Relaxed structures: amorphous Zr0.7P0.3O2.15 on 4H-SiC

The learned potential PET-MAD made the insulator by melting and quenching. DFT then relaxed each cell, the stacks only partly.

A periodic stack with two interfaces, and hydrogen caps where the channel is cut (C120H24O83P10Si120Zr23), relaxed in r2SCAN:
380
Lattice="9.2284 5.328 0 -9.2284 5.328 0 0 0 46.0393" pbc="T T T"
Si 1.519 2.648 0.037
Si -3.084 5.297 0.011
Si 6.132 5.326 0.007
Si -4.616 7.972 0.035
Si 1.556 8.002 0.041
Si 4.61 7.985 0.026
C -0.005 1.762 0.621
C -7.697 4.449 0.6
C -4.617 4.433 0.647
C -1.521 4.429 0.583
C 1.522 4.437 0.624
C 4.586 4.438 0.596
C -6.157 7.089 0.626
C -3.082 7.089 0.624
C 0.009 7.115 0.626
C 3.072 7.082 0.636
C 6.144 7.1 0.632
C -1.552 9.751 0.603
Si -3.075 1.776 2.508
Si -0.002 1.772 2.504
Si -7.694 4.444 2.502
Si -4.614 4.44 2.518
Si -1.531 4.434 2.493
Si 1.533 4.441 2.514
Si 4.607 4.443 2.506
Si -6.153 7.096 2.514
Si -3.078 7.101 2.512
Si 0.002 7.106 2.512
Si 3.077 7.094 2.519
Si -1.538 9.763 2.497
C -1.538 0.888 3.142
C 1.538 0.888 3.142
C -6.152 3.552 3.142
C -3.076 3.552 3.142
C 0 3.552 3.142
C 3.076 3.552 3.142
C 6.152 3.552 3.142
C -4.614 6.216 3.142
C -1.538 6.216 3.142
C 1.538 6.216 3.142
C 4.614 6.216 3.142
C 0 8.88 3.142
Si -1.538 0.888 5.036
Si 1.538 0.888 5.036
Si -6.152 3.552 5.036
Si -3.076 3.552 5.036
Si 0 3.552 5.036
Si 3.076 3.552 5.036
Si 6.152 3.552 5.036
Si -4.614 6.216 5.036
Si -1.538 6.216 5.036
Si 1.538 6.216 5.036
Si 4.614 6.216 5.036
Si 0 8.88 5.036
C -3.076 1.776 5.666
C 0 1.776 5.666
C 3.076 1.776 5.666
C -7.69 4.44 5.666
C -4.614 4.44 5.666
C -1.538 4.44 5.666
C 1.538 4.44 5.666
C 4.614 4.44 5.666
C 7.69 4.44 5.666
C -3.076 7.104 5.666
C 0 7.104 5.666
C 3.076 7.104 5.666
Si -3.076 1.776 7.554
Si 0 1.776 7.554
Si 3.076 1.776 7.554
Si -7.69 4.44 7.554
Si -4.614 4.44 7.554
Si -1.538 4.44 7.554
Si 1.538 4.44 7.554
Si 4.614 4.44 7.554
Si 7.69 4.44 7.554
Si -3.076 7.104 7.554
Si 0 7.104 7.554
Si 3.076 7.104 7.554
C 0 0 8.178
C -4.614 2.664 8.178
C -1.538 2.664 8.178
C 1.538 2.664 8.178
C 4.614 2.664 8.178
C -6.152 5.328 8.178
C -3.076 5.328 8.178
C 0 5.328 8.178
C 3.076 5.328 8.178
C 6.152 5.328 8.178
C -1.538 7.992 8.178
C 1.538 7.992 8.178
Si 0 0 10.071
Si -4.614 2.664 10.071
Si -1.538 2.664 10.071
Si 1.538 2.664 10.071
Si 4.614 2.664 10.071
Si -6.152 5.328 10.071
Si -3.076 5.328 10.071
Si 0 5.328 10.071
Si 3.076 5.328 10.071
Si 6.152 5.328 10.071
Si -1.538 7.992 10.071
Si 1.538 7.992 10.071
C -3.076 1.776 10.702
C 0 1.776 10.702
C 3.076 1.776 10.702
C -7.69 4.44 10.702
C -4.614 4.44 10.702
C -1.538 4.44 10.702
C 1.538 4.44 10.702
C 4.614 4.44 10.702
C 7.69 4.44 10.702
C -3.076 7.104 10.702
C 0 7.104 10.702
C 3.076 7.104 10.702
H -3.076 1.776 11.772
H 0 1.776 11.772
H 3.076 1.776 11.772
H -7.69 4.44 11.772
H -4.614 4.44 11.772
H -1.538 4.44 11.772
H 1.538 4.44 11.772
H 4.614 4.44 11.772
H 7.69 4.44 11.772
H -3.076 7.104 11.772
H 0 7.104 11.772
H 3.076 7.104 11.772
H -3.076 1.776 15.632
H 0 1.776 15.632
H 3.076 1.776 15.632
H -7.69 4.44 15.632
H -4.614 4.44 15.632
H -1.538 4.44 15.632
H 1.538 4.44 15.632
H 4.614 4.44 15.632
H 7.69 4.44 15.632
H -3.076 7.104 15.632
H 0 7.104 15.632
H 3.076 7.104 15.632
C -3.076 1.776 16.702
C 0 1.776 16.702
C 3.076 1.776 16.702
C -7.69 4.44 16.702
C -4.614 4.44 16.702
C -1.538 4.44 16.702
C 1.538 4.44 16.702
C 4.614 4.44 16.702
C 7.69 4.44 16.702
C -3.076 7.104 16.702
C 0 7.104 16.702
C 3.076 7.104 16.702
Si 0 0 17.333
Si -4.614 2.664 17.333
Si -1.538 2.664 17.333
Si 1.538 2.664 17.333
Si 4.614 2.664 17.333
Si -6.152 5.328 17.333
Si -3.076 5.328 17.333
Si 0 5.328 17.333
Si 3.076 5.328 17.333
Si 6.152 5.328 17.333
Si -1.538 7.992 17.333
Si 1.538 7.992 17.333
C 0 0 19.227
C -4.614 2.664 19.227
C -1.538 2.664 19.227
C 1.538 2.664 19.227
C 4.614 2.664 19.227
C -6.152 5.328 19.227
C -3.076 5.328 19.227
C 0 5.328 19.227
C 3.076 5.328 19.227
C 6.152 5.328 19.227
C -1.538 7.992 19.227
C 1.538 7.992 19.227
Si -3.076 1.776 19.85
Si 0 1.776 19.85
Si 3.076 1.776 19.85
Si -7.69 4.44 19.85
Si -4.614 4.44 19.85
Si -1.538 4.44 19.85
Si 1.538 4.44 19.85
Si 4.614 4.44 19.85
Si 7.69 4.44 19.85
Si -3.076 7.104 19.85
Si 0 7.104 19.85
Si 3.076 7.104 19.85
C -3.076 1.776 21.738
C 0 1.776 21.738
C 3.076 1.776 21.738
C -7.69 4.44 21.738
C -4.614 4.44 21.738
C -1.538 4.44 21.738
C 1.538 4.44 21.738
C 4.614 4.44 21.738
C 7.69 4.44 21.738
C -3.076 7.104 21.738
C 0 7.104 21.738
C 3.076 7.104 21.738
Si -1.538 0.888 22.369
Si 1.538 0.888 22.369
Si -6.152 3.552 22.369
Si -3.076 3.552 22.369
Si 0 3.552 22.369
Si 3.076 3.552 22.369
Si 6.152 3.552 22.369
Si -4.614 6.216 22.369
Si -1.538 6.216 22.369
Si 1.538 6.216 22.369
Si 4.614 6.216 22.369
Si 0 8.88 22.369
C -1.538 0.888 24.262
C 1.538 0.888 24.262
C -6.152 3.552 24.262
C -3.076 3.552 24.262
C 0 3.552 24.262
C 3.076 3.552 24.262
C 6.152 3.552 24.262
C -4.614 6.216 24.262
C -1.538 6.216 24.262
C 1.538 6.216 24.262
C 4.614 6.216 24.262
C 0 8.88 24.262
Si -1.539 4.443 24.845
Si 0.006 1.768 24.878
Si 3.077 1.783 24.876
Si -4.611 4.44 24.895
Si 1.542 4.441 24.906
Si 4.621 4.441 24.9
Si 7.688 4.441 24.896
Si -3.079 7.105 24.924
Si -0.001 7.106 24.924
Si 3.077 7.107 24.893
Si 6.151 7.096 24.878
Si 1.538 9.765 24.882
C 3.078 1.798 26.728
C -1.535 4.441 26.699
C 0.009 1.764 26.777
C -7.684 4.439 26.754
C -4.603 4.445 26.807
C 1.545 4.45 26.845
C 4.636 4.454 26.78
C 7.691 4.45 26.778
C 3.079 7.122 26.785
C 6.158 7.098 26.759
C -3.082 7.104 26.873
C -0.003 7.111 26.884
Si -1.535 2.657 27.266
Si 1.549 2.642 27.401
Si -4.596 2.662 27.404
Si -3.056 5.306 27.384
Si -0.027 5.307 27.389
Si 6.169 5.333 27.449
Si -6.154 5.363 27.358
Si 3.119 5.359 27.403
Si 1.566 8.023 27.431
Si 0.009 10.632 27.385
Si 4.577 2.686 27.452
Si -1.558 8.04 27.495
O -1.527 2.85 28.939
O -6.242 5.503 28.944
O 3.24 5.394 29.045
O 4.72 7.873 29.022
O 0.036 10.606 29.04
O 1.55 2.58 29.056
O 4.365 2.805 29.056
O -2.8 5.051 29.069
O -0.32 5.071 29.067
O 6.22 5.398 29.106
O 1.644 8.142 29.068
O -1.619 8.274 29.099
P -1.556 4.271 29.603
Zr 3 3.685 30.269
Zr -7.573 6.057 30.321
Zr 4.712 6.505 30.446
Zr -1.394 9.713 30.485
P 1.744 8.263 30.645
O -1.577 3.981 31.067
O -6.93 4.301 31.081
O 2.731 7.19 31.067
O 0.292 8.281 31.139
O 1.456 4.75 31.237
O -0.147 0.769 31.431
O 4.303 4.699 31.415
O 2.526 2.097 31.546
O 6.579 5.829 31.565
O -3.913 2.552 32.084
O -2.19 8.638 32.133
Zr -1.419 2.092 32.237
P 0.858 4.955 32.621
O -0.354 5.879 32.602
O 0.44 3.477 33.052
Zr 5.538 4.41 33.099
P 4.802 7.717 33.536
O 4.122 3.148 33.613
Zr -1.478 7.29 33.582
Zr 2.286 2.502 33.654
O 1.894 5.429 33.651
O 3.322 7.987 33.691
O -2.933 6.161 33.994
O 5.057 6.246 33.984
O -1.444 1.701 34.086
O -7.341 5.972 34.299
O -3.58 3.331 34.407
O -2.555 8.966 34.747
O -0.033 7.073 35.096
Zr 2.141 7.107 35.17
O 2.112 3.115 35.548
O 1.676 9.114 35.507
P -7.051 5.218 35.641
Zr -3.512 5.179 35.688
O -5.513 5.284 35.791
Zr -2.171 2.246 35.945
O -1.532 4.581 35.907
O 1.72 5.361 36.465
O 3.467 7.21 36.594
Zr 6.168 3.872 36.652
P 2.52 4.051 36.69
O 4.075 4.159 36.681
O 6.393 5.805 36.739
O -2.761 6.803 36.737
O -7.673 5.909 36.828
Zr -0.797 6.156 36.801
O -3.572 3.412 37.018
O -0.662 2.323 37.098
O -0.87 8.706 37.238
O 2.089 3.423 38.01
Zr 0.731 1.867 38.341
Zr 4.432 7.704 38.274
O -0.319 5.641 38.632
P -0.833 9.185 38.697
O 2.924 8.704 39.028
O -2.384 9.187 38.994
O -0.153 10.549 38.953
O -7.067 6.226 39.648
O -0.039 8.281 39.638
O -3.38 3.007 39.733
O 4.039 5.985 39.69
O 0.19 2.93 39.927
O -4.803 7.304 40.092
Zr 1.66 9.504 40.219
Zr 0.027 4.81 40.338
P -5.996 6.653 40.72
Zr -3.141 8.779 40.954
P -2.843 3.239 41.15
P 3.564 5.647 41.086
O -1.806 4.418 41.201
O 2.087 5.105 41.189
O -5.907 5.254 41.389
O -2.188 1.966 41.652
O 2.572 2.255 41.744
O 4.387 4.462 41.695
O 7.36 4.569 41.803
O -0.083 6.246 41.915
O -2.832 7.156 41.864
O 1.791 8.533 41.935
O -3.948 3.729 42.067
O 3.559 6.781 42.101
Zr 1.521 6.587 43.043
Zr -5.682 3.787 43.109
Zr -1.779 6.209 43.217
Zr 7.552 6.059 43.28
Zr 3.082 3.369 43.362
O 2.854 5.257 44.309
O -1.553 2.468 44.377
O 1.618 2.718 44.434
O 4.525 2.688 44.412
O -6.085 5.24 44.382
O -3.036 5.28 44.419
O 6.124 5.351 44.409
O 9.089 5.356 44.359
O 0.083 5.54 44.355
O -1.553 7.781 44.392
O 1.704 7.988 44.425
O 4.486 8.032 44.453
Si -1.542 2.636 45.989
Si -6.142 5.315 46.025
Si 0.012 5.349 46.019
Si 3.037 5.325 46.021
Si 9.211 5.323 45.99
Si -1.544 7.971 46.024

A periodic stack with two interfaces, and hydrogen caps where the channel is cut (C120H24O83P10Si120Zr23), relaxed in r2SCAN:
380
Lattice="9.2284 5.328 0 -9.2284 5.328 0 0 0 45.8887" pbc="T T T"
Si -1.55 2.617 0.021
Si 1.518 2.628 0.007
Si -3.07 5.313 0.049
Si 3.068 5.286 0.006
Si -4.639 7.967 -0.001
Si -0.01 10.631 0.028
Si -0.029 5.316 0.081
Si -1.556 7.949 0.066
C -4.632 4.437 0.539
C -0.009 1.746 0.646
C 1.513 4.424 0.608
C 4.613 4.422 0.623
C -6.169 7.069 0.617
C -3.099 7.086 0.648
C 3.044 7.083 0.59
C 6.129 7.091 0.64
C -1.56 9.74 0.586
C 1.525 9.755 0.632
C -1.551 4.405 0.653
C -0.009 7.092 0.66
Si 0.002 1.768 2.52
Si -7.689 4.441 2.508
Si -4.619 4.442 2.484
Si -1.541 4.429 2.531
Si 1.535 4.438 2.514
Si 4.617 4.439 2.505
Si -6.156 7.091 2.499
Si -3.084 7.102 2.528
Si 0.003 7.105 2.533
Si 3.07 7.099 2.494
Si 6.146 7.1 2.509
Si -1.544 9.762 2.504
C -1.538 0.888 3.142
C 1.538 0.888 3.142
C -6.152 3.552 3.142
C -3.076 3.552 3.142
C 0 3.552 3.142
C 3.076 3.552 3.142
C 6.152 3.552 3.142
C -4.614 6.216 3.142
C -1.538 6.216 3.142
C 1.538 6.216 3.142
C 4.614 6.216 3.142
C 0 8.88 3.142
Si -1.538 0.888 5.036
Si 1.538 0.888 5.036
Si -6.152 3.552 5.036
Si -3.076 3.552 5.036
Si 0 3.552 5.036
Si 3.076 3.552 5.036
Si 6.152 3.552 5.036
Si -4.614 6.216 5.036
Si -1.538 6.216 5.036
Si 1.538 6.216 5.036
Si 4.614 6.216 5.036
Si 0 8.88 5.036
C -3.076 1.776 5.666
C 0 1.776 5.666
C 3.076 1.776 5.666
C -7.69 4.44 5.666
C -4.614 4.44 5.666
C -1.538 4.44 5.666
C 1.538 4.44 5.666
C 4.614 4.44 5.666
C 7.69 4.44 5.666
C -3.076 7.104 5.666
C 0 7.104 5.666
C 3.076 7.104 5.666
Si -3.076 1.776 7.554
Si 0 1.776 7.554
Si 3.076 1.776 7.554
Si -7.69 4.44 7.554
Si -4.614 4.44 7.554
Si -1.538 4.44 7.554
Si 1.538 4.44 7.554
Si 4.614 4.44 7.554
Si 7.69 4.44 7.554
Si -3.076 7.104 7.554
Si 0 7.104 7.554
Si 3.076 7.104 7.554
C 0 0 8.178
C -4.614 2.664 8.178
C -1.538 2.664 8.178
C 1.538 2.664 8.178
C 4.614 2.664 8.178
C -6.152 5.328 8.178
C -3.076 5.328 8.178
C 0 5.328 8.178
C 3.076 5.328 8.178
C 6.152 5.328 8.178
C -1.538 7.992 8.178
C 1.538 7.992 8.178
Si 0 0 10.071
Si -4.614 2.664 10.071
Si -1.538 2.664 10.071
Si 1.538 2.664 10.071
Si 4.614 2.664 10.071
Si -6.152 5.328 10.071
Si -3.076 5.328 10.071
Si 0 5.328 10.071
Si 3.076 5.328 10.071
Si 6.152 5.328 10.071
Si -1.538 7.992 10.071
Si 1.538 7.992 10.071
C -3.076 1.776 10.702
C 0 1.776 10.702
C 3.076 1.776 10.702
C -7.69 4.44 10.702
C -4.614 4.44 10.702
C -1.538 4.44 10.702
C 1.538 4.44 10.702
C 4.614 4.44 10.702
C 7.69 4.44 10.702
C -3.076 7.104 10.702
C 0 7.104 10.702
C 3.076 7.104 10.702
H -3.076 1.776 11.772
H 0 1.776 11.772
H 3.076 1.776 11.772
H -7.69 4.44 11.772
H -4.614 4.44 11.772
H -1.538 4.44 11.772
H 1.538 4.44 11.772
H 4.614 4.44 11.772
H 7.69 4.44 11.772
H -3.076 7.104 11.772
H 0 7.104 11.772
H 3.076 7.104 11.772
H -3.076 1.776 15.632
H 0 1.776 15.632
H 3.076 1.776 15.632
H -7.69 4.44 15.632
H -4.614 4.44 15.632
H -1.538 4.44 15.632
H 1.538 4.44 15.632
H 4.614 4.44 15.632
H 7.69 4.44 15.632
H -3.076 7.104 15.632
H 0 7.104 15.632
H 3.076 7.104 15.632
C -3.076 1.776 16.702
C 0 1.776 16.702
C 3.076 1.776 16.702
C -7.69 4.44 16.702
C -4.614 4.44 16.702
C -1.538 4.44 16.702
C 1.538 4.44 16.702
C 4.614 4.44 16.702
C 7.69 4.44 16.702
C -3.076 7.104 16.702
C 0 7.104 16.702
C 3.076 7.104 16.702
Si 0 0 17.333
Si -4.614 2.664 17.333
Si -1.538 2.664 17.333
Si 1.538 2.664 17.333
Si 4.614 2.664 17.333
Si -6.152 5.328 17.333
Si -3.076 5.328 17.333
Si 0 5.328 17.333
Si 3.076 5.328 17.333
Si 6.152 5.328 17.333
Si -1.538 7.992 17.333
Si 1.538 7.992 17.333
C 0 0 19.227
C -4.614 2.664 19.227
C -1.538 2.664 19.227
C 1.538 2.664 19.227
C 4.614 2.664 19.227
C -6.152 5.328 19.227
C -3.076 5.328 19.227
C 0 5.328 19.227
C 3.076 5.328 19.227
C 6.152 5.328 19.227
C -1.538 7.992 19.227
C 1.538 7.992 19.227
Si -3.076 1.776 19.85
Si 0 1.776 19.85
Si 3.076 1.776 19.85
Si -7.69 4.44 19.85
Si -4.614 4.44 19.85
Si -1.538 4.44 19.85
Si 1.538 4.44 19.85
Si 4.614 4.44 19.85
Si 7.69 4.44 19.85
Si -3.076 7.104 19.85
Si 0 7.104 19.85
Si 3.076 7.104 19.85
C -3.076 1.776 21.738
C 0 1.776 21.738
C 3.076 1.776 21.738
C -7.69 4.44 21.738
C -4.614 4.44 21.738
C -1.538 4.44 21.738
C 1.538 4.44 21.738
C 4.614 4.44 21.738
C 7.69 4.44 21.738
C -3.076 7.104 21.738
C 0 7.104 21.738
C 3.076 7.104 21.738
Si -1.538 0.888 22.369
Si 1.538 0.888 22.369
Si -6.152 3.552 22.369
Si -3.076 3.552 22.369
Si 0 3.552 22.369
Si 3.076 3.552 22.369
Si 6.152 3.552 22.369
Si -4.614 6.216 22.369
Si -1.538 6.216 22.369
Si 1.538 6.216 22.369
Si 4.614 6.216 22.369
Si 0 8.88 22.369
C -1.538 0.888 24.262
C 1.538 0.888 24.262
C -6.152 3.552 24.262
C -3.076 3.552 24.262
C 0 3.552 24.262
C 3.076 3.552 24.262
C 6.152 3.552 24.262
C -4.614 6.216 24.262
C -1.538 6.216 24.262
C 1.538 6.216 24.262
C 4.614 6.216 24.262
C 0 8.88 24.262
Si -7.686 4.442 24.835
Si -3.075 1.779 24.889
Si 0.004 1.784 24.905
Si 3.076 1.783 24.883
Si -4.605 4.442 24.891
Si -1.534 4.446 24.919
Si 1.537 4.442 24.892
Si 4.608 4.433 24.898
Si 7.692 4.447 24.882
Si -3.069 7.1 24.906
Si 0.007 7.099 24.9
Si 3.08 7.106 24.896
C -7.673 4.457 26.682
C 1.551 4.464 26.749
C -3.059 1.784 26.763
C 0.023 1.802 26.823
C 3.082 1.79 26.764
C 4.615 4.425 26.792
C -4.592 4.46 26.781
C -1.517 4.468 26.822
C 7.709 4.469 26.801
C -3.039 7.11 26.82
C 0.03 7.123 26.829
C 3.097 7.125 26.797
Si -6.138 5.346 27.274
Si 6.131 5.346 27.35
Si -9.179 5.354 27.327
Si 1.58 8.037 27.345
Si -4.585 2.677 27.425
Si -1.53 2.687 27.434
Si 1.575 2.718 27.448
Si 3.08 5.34 27.42
Si -4.607 7.965 27.431
Si -1.507 8.019 27.364
Si -3.058 5.33 27.489
Si 0.044 5.326 27.472
O -4.482 2.724 29.028
O -1.621 2.756 29.046
O -8.887 5.214 29.001
O -6.343 5.263 28.971
O 6.054 5.297 28.98
O 3.014 5.354 29.029
O -4.614 7.718 29.035
O -1.383 8.129 29.044
O 1.625 8.391 29.016
O 1.661 2.876 29.052
O -3.145 5.265 29.14
O 0.191 5.326 29.11
P -7.602 4.528 29.567
Zr 1.64 4.533 30.243
Zr -3.051 3.291 30.335
P 5.902 5.246 30.523
P -1.465 8.376 30.539
Zr -4.366 6.529 30.615
O 7.372 4.531 30.847
O -7.563 4.598 31.04
O 6.08 6.654 31.047
O 4.84 4.386 31.051
O -4.5 4.524 31.243
O -2.542 7.465 31.15
O -0.271 8.003 31.377
O 0.684 3.292 31.626
O -5.898 6.587 31.791
O 2.027 5.815 31.948
O -1.725 3.796 32
Zr -6.073 4.755 32.542
P -0.455 3.167 32.625
O 2.469 8.148 32.811
O -0.762 1.671 32.93
O -3.446 6.59 33.127
Zr -1.406 7.305 33.139
P 2.014 6.721 33.172
O 5.581 6.099 33.693
O 0.524 6.673 33.748
O -1.582 9.042 33.831
O -0.033 3.822 33.954
O -4.221 4.349 33.969
O -7.355 5.302 34.15
Zr 7.421 5.748 34.108
P -3.438 5.627 34.34
O 2.904 6.341 34.359
O -1.889 5.616 34.597
Zr 4.738 7.132 35.176
P -7.95 5.135 35.529
Zr 0.102 5.023 35.642
O -4.067 6.279 35.553
O -0.074 0.539 35.678
O -2.413 1.577 35.672
O 1 8.915 35.713
O 1.823 4.52 36.375
O -7.013 5.577 36.624
O -4.78 3.536 36.651
O 4.365 5.977 36.714
O 0.006 6.923 36.736
O -0.765 3.705 36.818
O -2.412 9.023 36.978
P 0.813 8.153 37.144
Zr -5.066 5.609 37.221
Zr -1.138 1.874 37.285
O 3.711 2.283 37.603
Zr 3.278 4.276 37.653
O 2.18 7.785 37.652
O 0.245 9.207 38.072
O -2.861 2.178 38.199
O -3.02 6.836 38.309
Zr 4.155 7.518 38.257
P -2.736 8.377 38.253
O 0.08 1.435 39.025
O 5.229 3.765 38.963
O 3.277 5.805 39.045
O -5.303 5.472 39.163
O 2.281 3.5 39.429
O -1.691 8.458 39.467
O 7.113 5.641 39.812
Zr -5.236 7.33 39.812
O -2.289 4.421 39.904
O 0.156 6.12 39.925
Zr -0.191 10.028 40.036
O -4.615 2.685 40.082
Zr -2.671 2.428 40.237
Zr -1.82 6.227 40.193
Zr 1.93 5.574 40.591
Zr 0.828 2.453 40.769
Zr 6.1 4.29 41
O -3.576 7.47 40.954
O 1.205 9.082 41.065
O 2.769 1.854 41.461
O -1.073 2.601 41.544
O 0.453 0.695 41.793
O 4.2 4.479 41.823
O 1.388 4.086 41.865
O 6.007 6.448 41.887
O 2.708 6.826 41.885
O -1.396 9.622 41.92
O -1.474 6.171 42.243
Zr -1.393 1.038 42.952
Zr 3.041 3.189 43.04
Zr 4.254 6.377 42.974
Zr 1.397 9.687 42.977
P -1.524 6.181 43.721
O -6.383 5.227 44.14
O 3.13 5.141 44.247
O 6.16 5.441 44.206
O 4.524 7.883 44.24
O 1.366 8.126 44.235
O -1.493 2.49 44.3
O 4.518 2.622 44.262
O 1.573 2.653 44.278
O -2.789 5.447 44.264
O -0.266 5.468 44.3
O -1.557 7.638 44.281
O -0.042 10.605 44.256
Si -6.202 5.308 45.779
Si 6.133 5.329 45.837
Si 1.501 7.994 45.862
Si 4.597 7.967 45.861
